Relaxed structures: P21 HfZrO4(001) [ferroelectric hafnia (100)] on Pnma Ca2Si(001)

3 cells of HfZrO4(001) on 2 of Ca2Si(001), with [010] along [010]; the film is strained by +0.4% and −5.0% in the plane and +1.7% along its normal. The learned potential PET-MAD placed the film on the substrate, for up to three pairs of terminations. DFT then relaxed up to 6 Å on each side of the interface, with the rest of the substrate held and the rest of the film rigid, and the same atoms of each slab alone.

The interface (40 Ca, 24 Hf, 96 O, 20 Si and 24 Zr atoms), relaxed in r2SCAN+rVV10:
204
Lattice="4.809 0 0 0 15.1796 0 0 0 57.6" pbc="T T F"
Ca 3.606 3.542 7.105
Ca 3.606 11.131 7.105
Si 1.2 1.941 7.735
Si 1.2 9.531 7.735
Ca 1.194 6.577 7.75
Ca 1.194 14.166 7.75
Ca 3.605 1.074 9.223
Ca 3.605 8.664 9.223
Si 3.599 5.679 9.378
Si 3.599 13.269 9.378
Ca 1.201 3.678 10.128
Ca 1.201 11.268 10.128
Ca 1.206 7.482 11.397
Ca 1.206 15.071 11.397
Si 3.607 1.921 12.069
Si 3.607 9.511 12.069
Ca 3.607 4.967 12.329
Ca 3.607 12.557 12.329
Ca 1.202 2.623 13.682
Ca 1.202 10.213 13.682
Si 1.202 5.669 13.942
Si 1.202 13.259 13.942
Ca 3.607 0.145 14.613
Ca 3.607 7.735 14.613
Ca 3.607 3.94 15.898
Ca 3.607 11.53 15.898
Si 1.202 1.874 16.568
Si 1.202 9.464 16.568
Ca 1.202 6.418 16.828
Ca 1.202 14.008 16.828
Ca 3.607 1.172 18.181
Ca 3.607 8.762 18.181
Si 3.607 5.716 18.441
Si 3.607 13.306 18.441
Ca 1.202 3.65 19.112
Ca 1.202 11.239 19.112
Ca 1.202 7.444 20.397
Ca 1.202 15.034 20.397
Si 3.607 1.921 21.067
Si 3.607 9.511 21.067
Ca 3.607 4.967 21.328
Ca 3.607 12.557 21.328
Ca 1.202 2.623 22.68
Ca 1.202 10.213 22.68
Si 1.202 5.669 22.94
Si 1.202 13.259 22.94
Ca 3.622 0.158 23.596
Ca 3.588 7.737 23.632
Ca 3.644 3.873 24.903
Ca 3.614 11.409 24.878
Si 1.195 9.508 25.538
Si 1.267 1.735 25.601
Ca 1.17 6.61 25.783
Ca 1.258 13.949 25.82
Si 3.609 5.709 27.226
Ca 3.76 0.856 27.454
Ca 3.519 8.743 27.517
Si 3.614 12.999 27.575
Ca 1.284 3.91 27.782
Ca 1.066 11.358 27.84
O 4.736 10.019 29.41
O 2.367 7.917 29.459
O 4.702 0.504 29.593
O 2.288 2.645 29.632
O 0.493 5.158 29.725
O 1.595 12.329 29.866
Hf 3.586 6.324 29.961
Hf 3.454 11.582 30.107
Hf 0.78 14.033 30.599
Hf 1.109 8.903 30.659
Hf 3.452 1.461 30.782
Hf 1.275 3.902 30.957
O 2.639 10.132 31.239
O 2.93 4.987 31.305
O 2.348 15.116 31.251
O 4.559 7.518 31.368
O 4.141 12.822 31.5
O 4.71 2.657 31.829
O 2.103 7.78 32.203
O 4.753 0.101 32.338
O 2.33 2.586 32.325
O 1.662 13.058 32.347
O 0.291 10.018 32.421
O 0.525 4.904 32.683
Zr 3.366 9.077 33.035
Zr 3.221 14.032 33.111
Zr 3.485 4.043 33.229
Zr 0.941 1.546 33.48
Zr 0.983 6.702 33.466
Zr 0.911 11.639 33.489
O 2.758 10.774 33.948
O 2.656 0.554 34.044
O 2.809 5.759 33.989
O 4.543 8.062 34.462
O 4.511 13.092 34.479
O 4.583 2.929 34.562
O 2.178 2.992 34.812
O 2.146 8.039 34.811
O 2.118 13.037 34.842
O 0.343 0.624 35.325
O 0.343 5.684 35.325
O 0.343 10.744 35.325
Hf 3.335 1.587 35.824
Hf 3.335 6.646 35.824
Hf 3.335 11.706 35.824
Hf 0.926 3.933 36.161
Hf 0.926 8.993 36.161
Hf 0.926 14.053 36.161
O 2.743 4.904 36.658
O 2.743 9.963 36.658
O 2.743 15.023 36.658
O 4.529 2.557 37.235
O 4.529 7.617 37.235
O 4.529 12.677 37.235
O 2.125 2.559 37.394
O 2.125 7.619 37.394
O 2.125 12.678 37.394
O 0.351 4.888 37.98
O 0.351 9.947 37.98
O 0.351 15.007 37.98
Zr 3.321 3.945 38.494
Zr 3.321 9.005 38.494
Zr 3.321 14.065 38.494
Zr 0.918 1.584 38.825
Zr 0.918 6.644 38.825
Zr 0.918 11.704 38.825
O 2.772 0.656 39.33
O 2.772 5.715 39.33
O 2.772 10.775 39.33
O 4.538 2.976 39.924
O 4.538 8.036 39.924
O 4.538 13.096 39.924
O 2.134 2.976 40.086
O 2.134 8.036 40.086
O 2.134 13.095 40.086
O 0.343 0.623 40.659
O 0.343 5.683 40.659
O 0.343 10.743 40.659
Hf 3.335 1.585 41.158
Hf 3.335 6.645 41.158
Hf 3.335 11.705 41.158
Hf 0.926 3.932 41.495
Hf 0.926 8.992 41.495
Hf 0.926 14.051 41.495
O 2.743 4.902 41.992
O 2.743 9.962 41.992
O 2.743 15.022 41.992
O 4.529 2.556 42.568
O 4.529 7.616 42.568
O 4.529 12.675 42.568
O 2.125 2.558 42.728
O 2.125 7.617 42.728
O 2.125 12.677 42.728
O 0.351 4.886 43.314
O 0.351 9.946 43.314
O 0.351 15.006 43.314
Zr 3.321 3.944 43.828
Zr 3.321 9.004 43.828
Zr 3.321 14.063 43.828
Zr 0.918 1.583 44.159
Zr 0.918 6.643 44.159
Zr 0.918 11.702 44.159
O 2.772 0.654 44.664
O 2.772 5.714 44.664
O 2.772 10.774 44.664
O 4.552 2.975 45.209
O 4.552 8.035 45.209
O 4.552 13.095 45.209
O 2.145 2.962 45.495
O 2.145 8.021 45.495
O 2.145 13.081 45.495
O 0.296 0.591 45.96
O 0.296 5.651 45.96
O 0.296 10.711 45.96
Hf 3.364 1.584 46.513
Hf 3.364 6.644 46.513
Hf 3.364 11.704 46.513
Hf 0.945 3.965 46.833
Hf 0.945 9.025 46.833
Hf 0.945 14.085 46.833
O 2.628 5.013 47.425
O 2.628 10.073 47.425
O 2.628 15.133 47.425
O 4.571 2.601 47.795
O 4.571 7.661 47.795
O 4.571 12.721 47.795
O 2.164 2.645 48.287
O 2.164 7.705 48.287
O 2.164 12.764 48.287
O 0.174 5.011 48.602
O 0.174 10.071 48.602
O 0.174 15.13 48.602
Zr 3.415 3.983 49.291
Zr 3.415 9.043 49.291
Zr 3.415 14.103 49.291
Zr 0.956 1.54 49.465
Zr 0.956 6.6 49.465
Zr 0.956 11.66 49.465
O 2.377 0.324 50.258
O 2.377 5.384 50.258
O 2.377 10.444 50.258
O 4.555 2.758 50.446
O 4.555 7.817 50.446
O 4.555 12.877 50.446

The strained slab of P21 HfZrO4(001) [ferroelectric hafnia (100)] alone (24 Hf, 96 O and 24 Zr atoms), relaxed in r2SCAN+rVV10:
144
Lattice="4.809 0 0 0 15.1796 0 0 0 34.56" pbc="T T F"
O 2.176 2.784 6.835
O 2.176 7.844 6.835
O 2.177 12.904 6.835
O 0.005 0.329 7.042
O 0.005 5.389 7.042
O 0.006 10.449 7.042
Hf 3.394 1.556 7.78
Hf 3.394 6.616 7.78
Hf 3.394 11.676 7.78
Hf 1.059 3.997 7.986
Hf 1.059 9.057 7.986
Hf 1.059 14.117 7.986
O 2.597 0.008 8.666
O 2.597 5.068 8.666
O 2.598 10.127 8.666
O 4.596 2.648 8.938
O 4.596 7.708 8.938
O 4.596 12.768 8.938
O 2.196 2.64 9.463
O 2.197 7.7 9.463
O 2.197 12.76 9.463
O 0.301 4.977 9.859
O 0.301 10.037 9.859
O 0.301 15.097 9.859
Zr 3.38 3.99 10.443
Zr 3.38 9.05 10.443
Zr 3.38 14.109 10.443
Zr 0.99 1.591 10.747
Zr 0.99 6.651 10.747
Zr 0.99 11.71 10.747
O 2.773 0.647 11.306
O 2.773 5.707 11.306
O 2.773 10.766 11.306
O 4.594 2.972 11.799
O 4.594 8.032 11.799
O 4.594 13.092 11.799
O 2.192 2.996 12.076
O 2.192 8.056 12.076
O 2.192 13.116 12.076
O 0.391 0.644 12.607
O 0.391 5.704 12.607
O 0.391 10.764 12.607
Hf 3.382 1.607 13.107
Hf 3.382 6.667 13.107
Hf 3.382 11.727 13.107
Hf 0.974 3.953 13.443
Hf 0.974 9.013 13.443
Hf 0.974 14.073 13.443
O 2.79 4.924 13.94
O 2.79 9.983 13.94
O 2.79 15.043 13.94
O 4.577 2.577 14.517
O 4.577 7.637 14.517
O 4.577 12.697 14.517
O 2.173 2.579 14.676
O 2.173 7.639 14.676
O 2.173 12.699 14.676
O 0.399 4.908 15.262
O 0.399 9.968 15.262
O 0.399 15.028 15.262
Zr 3.369 3.965 15.776
Zr 3.369 9.025 15.776
Zr 3.369 14.085 15.776
Zr 0.965 1.604 16.108
Zr 0.965 6.664 16.108
Zr 0.965 11.724 16.108
O 2.82 0.676 16.612
O 2.82 5.736 16.612
O 2.82 10.796 16.612
O 4.586 2.996 17.207
O 4.586 8.056 17.207
O 4.586 13.116 17.207
O 2.181 2.996 17.368
O 2.181 8.056 17.368
O 2.181 13.116 17.368
O 0.391 0.643 17.941
O 0.391 5.703 17.941
O 0.391 10.763 17.941
Hf 3.382 1.606 18.44
Hf 3.382 6.666 18.44
Hf 3.382 11.725 18.44
Hf 0.974 3.952 18.777
Hf 0.974 9.012 18.777
Hf 0.974 14.072 18.777
O 2.79 4.923 19.274
O 2.79 9.982 19.274
O 2.79 15.042 19.274
O 4.577 2.576 19.851
O 4.577 7.636 19.851
O 4.577 12.696 19.851
O 2.173 2.578 20.01
O 2.173 7.638 20.01
O 2.173 12.698 20.01
O 0.399 4.907 20.596
O 0.399 9.967 20.596
O 0.399 15.027 20.596
Zr 3.369 3.964 21.11
Zr 3.369 9.024 21.11
Zr 3.369 14.084 21.11
Zr 0.965 1.603 21.442
Zr 0.965 6.663 21.442
Zr 0.965 11.723 21.442
O 2.82 0.675 21.946
O 2.82 5.735 21.946
O 2.82 10.794 21.946
O 4.599 2.995 22.491
O 4.599 8.055 22.491
O 4.599 13.115 22.491
O 2.193 2.982 22.777
O 2.193 8.042 22.777
O 2.193 13.101 22.777
O 0.344 0.611 23.243
O 0.344 5.671 23.243
O 0.344 10.731 23.243
Hf 3.411 1.604 23.795
Hf 3.411 6.664 23.795
Hf 3.411 11.724 23.795
Hf 0.992 3.985 24.116
Hf 0.992 9.045 24.116
Hf 0.992 14.105 24.116
O 2.676 5.034 24.707
O 2.676 10.093 24.707
O 2.676 15.153 24.707
O 4.619 2.621 25.077
O 4.619 7.681 25.077
O 4.619 12.741 25.077
O 2.212 2.665 25.57
O 2.212 7.725 25.57
O 2.212 12.784 25.57
O 0.222 5.031 25.884
O 0.222 10.091 25.884
O 0.222 15.151 25.884
Zr 3.462 4.003 26.574
Zr 3.462 9.063 26.574
Zr 3.462 14.123 26.574
Zr 1.004 1.56 26.748
Zr 1.004 6.62 26.748
Zr 1.004 11.68 26.748
O 2.425 0.344 27.54
O 2.425 5.404 27.54
O 2.425 10.464 27.54
O 4.603 2.778 27.728
O 4.603 7.838 27.728
O 4.603 12.898 27.728

The interface (40 Ca, 24 Hf, 96 O, 20 Si and 24 Zr atoms), relaxed in r2SCAN+rVV10:
204
Lattice="4.809 0 0 0 15.1796 0 0 0 57.6" pbc="T T F"
Ca 3.606 3.542 7.142
Ca 3.606 11.131 7.142
Si 1.2 1.941 7.771
Ca 1.194 6.577 7.787
Si 1.2 9.531 7.771
Ca 1.194 14.166 7.787
Ca 3.605 1.074 9.26
Ca 3.605 8.664 9.26
Si 3.599 5.679 9.415
Si 3.599 13.269 9.415
Ca 1.201 3.678 10.164
Ca 1.201 11.268 10.164
Ca 1.206 7.482 11.433
Ca 1.206 15.071 11.433
Si 3.607 1.921 12.106
Si 3.607 9.511 12.106
Ca 3.607 4.967 12.366
Ca 3.607 12.557 12.366
Ca 1.202 2.623 13.719
Ca 1.202 10.213 13.719
Si 1.202 5.669 13.979
Si 1.202 13.259 13.979
Ca 3.607 0.145 14.649
Ca 3.607 7.735 14.649
Ca 3.607 3.94 15.935
Ca 3.607 11.53 15.935
Si 1.202 1.874 16.605
Si 1.202 9.464 16.605
Ca 1.202 6.418 16.865
Ca 1.202 14.008 16.865
Ca 3.607 1.172 18.218
Ca 3.607 8.762 18.218
Si 3.607 5.716 18.478
Si 3.607 13.306 18.478
Ca 1.202 3.65 19.148
Ca 1.202 11.239 19.148
Ca 1.202 7.444 20.434
Ca 1.202 15.034 20.434
Si 3.607 1.921 21.104
Si 3.607 9.511 21.104
Ca 3.607 4.967 21.364
Ca 3.607 12.557 21.364
Ca 1.202 2.623 22.717
Ca 1.202 10.213 22.717
Si 1.202 5.669 22.977
Si 1.202 13.259 22.977
Ca 3.599 7.744 23.647
Ca 3.62 0.157 23.66
Ca 3.642 3.839 24.919
Ca 3.578 11.473 24.884
Si 1.247 1.94 25.571
Si 1.181 9.314 25.603
Ca 1.235 14.226 25.797
Ca 1.18 6.367 25.908
Si 3.611 13.298 27.207
Ca 3.68 1.158 27.541
Ca 3.524 8.5 27.51
Si 3.662 5.42 27.701
Ca 1.139 11.494 27.716
Ca 1.334 3.752 27.91
O 2.501 2.319 29.359
O 4.76 0.35 29.51
O 4.759 10.09 29.535
O 2.392 7.921 29.571
O 1.78 12.679 29.634
Zr 3.482 13.86 29.95
O 0.775 4.444 30.034
Zr 3.612 3.812 30.325
Zr 1.365 6.344 30.598
Zr 1.205 1.336 30.691
Zr 3.616 8.893 30.776
Zr 0.912 11.404 30.857
O 2.673 0.086 31.21
O 3.062 5.456 31.253
O 2.485 10.321 31.495
O 4.243 12.682 31.453
O 4.681 2.645 31.732
O 0.084 7.624 31.676
O 2.302 2.661 32.078
O 2.447 7.686 32.223
O 1.866 12.549 32.345
O 0.378 0.284 32.466
O 0.058 10.176 32.463
O 0.609 5.383 32.582
Hf 3.508 1.325 33.048
Hf 3.624 6.294 33.132
Hf 3.348 11.476 33.161
Hf 1.102 3.646 33.424
Hf 1.139 8.708 33.441
Hf 1.082 13.916 33.499
O 2.929 4.605 33.941
O 2.879 14.79 33.949
O 2.755 9.793 34.069
O 4.67 12.443 34.423
O 4.677 2.267 34.467
O 4.715 7.392 34.479
O 2.278 2.295 34.728
O 2.315 7.337 34.762
O 2.276 12.467 34.817
O 0.501 4.629 35.293
O 0.501 9.689 35.293
O 0.501 14.749 35.293
Zr 3.47 3.686 35.807
Zr 3.47 8.746 35.807
Zr 3.47 13.806 35.807
Zr 1.067 1.325 36.138
Zr 1.067 6.385 36.138
Zr 1.067 11.445 36.138
O 2.922 0.397 36.643
O 2.922 5.457 36.643
O 2.922 10.517 36.643
O 4.688 2.717 37.237
O 4.688 7.777 37.237
O 4.688 12.837 37.237
O 2.283 2.717 37.399
O 2.283 7.777 37.399
O 2.283 12.837 37.399
O 0.493 0.364 37.971
O 0.493 5.424 37.971
O 0.493 10.484 37.971
Hf 3.484 1.327 38.471
Hf 3.484 6.387 38.471
Hf 3.484 11.447 38.471
Hf 1.076 3.673 38.808
Hf 1.076 8.733 38.808
Hf 1.076 13.793 38.808
O 2.892 4.644 39.305
O 2.892 9.704 39.305
O 2.892 14.763 39.305
O 4.679 2.297 39.881
O 4.679 7.357 39.881
O 4.679 12.417 39.881
O 2.275 2.299 40.041
O 2.275 7.359 40.041
O 2.275 12.419 40.041
O 0.501 4.628 40.627
O 0.501 9.688 40.627
O 0.501 14.748 40.627
Zr 3.47 3.685 41.14
Zr 3.47 8.745 41.14
Zr 3.47 13.805 41.14
Zr 1.067 1.324 41.472
Zr 1.067 6.384 41.472
Zr 1.067 11.444 41.472
O 2.922 0.396 41.976
O 2.922 5.456 41.976
O 2.922 10.516 41.976
O 4.688 2.716 42.571
O 4.688 7.776 42.571
O 4.688 12.836 42.571
O 2.283 2.716 42.733
O 2.283 7.776 42.733
O 2.283 12.836 42.733
O 0.493 0.363 43.305
O 0.493 5.423 43.305
O 0.493 10.483 43.305
Hf 3.484 1.326 43.805
Hf 3.484 6.386 43.805
Hf 3.484 11.445 43.805
Hf 1.076 3.672 44.141
Hf 1.076 8.732 44.141
Hf 1.076 13.792 44.141
O 2.892 4.643 44.638
O 2.892 9.702 44.638
O 2.892 14.762 44.638
O 4.695 2.29 45.173
O 4.695 7.35 45.173
O 4.695 12.41 45.173
O 2.291 2.309 45.447
O 2.291 7.369 45.447
O 2.291 12.429 45.447
O 0.456 4.646 45.935
O 0.456 9.706 45.935
O 0.456 14.766 45.935
Zr 3.496 3.692 46.501
Zr 3.496 8.752 46.501
Zr 3.496 13.812 46.501
Zr 1.077 1.298 46.801
Zr 1.077 6.358 46.801
Zr 1.077 11.418 46.801
O 2.787 0.293 47.401
O 2.787 5.353 47.401
O 2.787 10.412 47.401
O 4.704 2.648 47.786
O 4.704 7.708 47.786
O 4.704 12.768 47.786
O 2.299 2.634 48.302
O 2.299 7.694 48.302
O 2.299 12.754 48.302
O 0.292 0.221 48.584
O 0.292 5.281 48.584
O 0.292 10.341 48.584
Hf 3.561 1.287 49.262
Hf 3.561 6.347 49.262
Hf 3.561 11.406 49.262
Hf 1.097 3.729 49.464
Hf 1.097 8.789 49.464
Hf 1.097 13.848 49.464
O 2.498 4.966 50.223
O 2.498 10.026 50.223
O 2.498 15.086 50.223
O 4.677 2.51 50.414
O 4.677 7.57 50.414
O 4.677 12.63 50.414

The strained slab of P21 HfZrO4(001) [ferroelectric hafnia (100)] alone (24 Hf, 96 O and 24 Zr atoms), relaxed in r2SCAN+rVV10:
144
Lattice="4.809 0 0 0 15.1796 0 0 0 34.56" pbc="T T F"
O 2.327 2.547 6.837
O 2.327 7.607 6.837
O 2.327 12.667 6.837
O 0.164 4.973 7.03
O 0.164 10.033 7.03
O 0.165 15.092 7.03
Zr 3.534 3.771 7.807
Zr 3.534 8.831 7.807
Zr 3.534 13.891 7.807
Zr 1.188 1.327 7.984
Zr 1.188 6.387 7.984
Zr 1.188 11.447 7.984
O 2.751 0.294 8.681
O 2.751 5.353 8.681
O 2.751 10.413 8.681
O 4.732 2.658 8.985
O 4.732 7.718 8.985
O 4.733 12.778 8.985
O 2.333 2.699 9.486
O 2.333 7.759 9.486
O 2.333 12.819 9.485
O 0.403 0.299 9.86
O 0.403 5.358 9.859
O 0.402 10.418 9.859
Hf 3.519 1.337 10.444
Hf 3.519 6.396 10.444
Hf 3.519 11.456 10.444
Hf 1.128 3.723 10.764
Hf 1.128 8.783 10.764
Hf 1.128 13.843 10.765
O 2.875 4.708 11.316
O 2.875 9.768 11.316
O 2.875 14.828 11.316
O 4.721 2.344 11.782
O 4.721 7.404 11.782
O 4.721 12.464 11.782
O 2.32 2.329 12.072
O 2.32 7.389 12.072
O 2.32 12.449 12.072
O 0.532 4.657 12.606
O 0.532 9.717 12.606
O 0.532 14.777 12.606
Zr 3.502 3.715 13.12
Zr 3.502 8.774 13.12
Zr 3.502 13.834 13.12
Zr 1.098 1.353 13.452
Zr 1.098 6.413 13.452
Zr 1.098 11.473 13.452
O 2.953 0.425 13.956
O 2.953 5.485 13.956
O 2.953 10.545 13.956
O 4.719 2.746 14.55
O 4.719 7.805 14.55
O 4.719 12.865 14.55
O 2.314 2.745 14.712
O 2.314 7.805 14.712
O 2.314 12.865 14.712
O 0.524 0.393 15.285
O 0.524 5.453 15.285
O 0.524 10.513 15.285
Hf 3.515 1.355 15.784
Hf 3.515 6.415 15.784
Hf 3.515 11.475 15.784
Hf 1.107 3.701 16.121
Hf 1.107 8.761 16.121
Hf 1.107 13.821 16.121
O 2.923 4.672 16.618
O 2.923 9.732 16.618
O 2.923 14.792 16.618
O 4.71 2.325 17.195
O 4.71 7.385 17.195
O 4.71 12.445 17.195
O 2.306 2.327 17.354
O 2.306 7.387 17.354
O 2.306 12.447 17.354
O 0.532 4.656 17.94
O 0.532 9.716 17.94
O 0.532 14.776 17.94
Zr 3.502 3.713 18.454
Zr 3.502 8.773 18.454
Zr 3.502 13.833 18.454
Zr 1.098 1.352 18.785
Zr 1.098 6.412 18.785
Zr 1.098 11.472 18.785
O 2.953 0.424 19.29
O 2.953 5.484 19.29
O 2.953 10.544 19.29
O 4.719 2.744 19.884
O 4.719 7.804 19.884
O 4.719 12.864 19.884
O 2.314 2.744 20.046
O 2.314 7.804 20.046
O 2.314 12.864 20.046
O 0.524 0.392 20.619
O 0.524 5.452 20.619
O 0.524 10.511 20.619
Hf 3.515 1.354 21.118
Hf 3.515 6.414 21.118
Hf 3.515 11.474 21.118
Hf 1.107 3.7 21.455
Hf 1.107 8.76 21.455
Hf 1.107 13.82 21.455
O 2.923 4.671 21.952
O 2.923 9.731 21.952
O 2.923 14.791 21.952
O 4.726 2.319 22.486
O 4.726 7.378 22.486
O 4.726 12.438 22.486
O 2.322 2.338 22.76
O 2.322 7.398 22.76
O 2.322 12.458 22.76
O 0.488 4.675 23.248
O 0.488 9.735 23.248
O 0.488 14.794 23.248
Zr 3.527 3.72 23.814
Zr 3.527 8.78 23.814
Zr 3.527 13.84 23.814
Zr 1.108 1.326 24.115
Zr 1.108 6.386 24.115
Zr 1.108 11.446 24.115
O 2.818 0.321 24.714
O 2.818 5.381 24.714
O 2.818 10.441 24.714
O 4.735 2.677 25.099
O 4.735 7.736 25.099
O 4.735 12.796 25.099
O 2.33 2.663 25.615
O 2.33 7.723 25.615
O 2.33 12.782 25.615
O 0.323 0.25 25.897
O 0.323 5.309 25.897
O 0.323 10.369 25.897
Hf 3.592 1.315 26.575
Hf 3.592 6.375 26.575
Hf 3.592 11.435 26.575
Hf 1.128 3.757 26.777
Hf 1.128 8.817 26.777
Hf 1.128 13.877 26.777
O 2.529 4.995 27.536
O 2.529 10.054 27.536
O 2.529 15.114 27.536
O 4.708 2.538 27.727
O 4.708 7.598 27.727
O 4.708 12.658 27.727
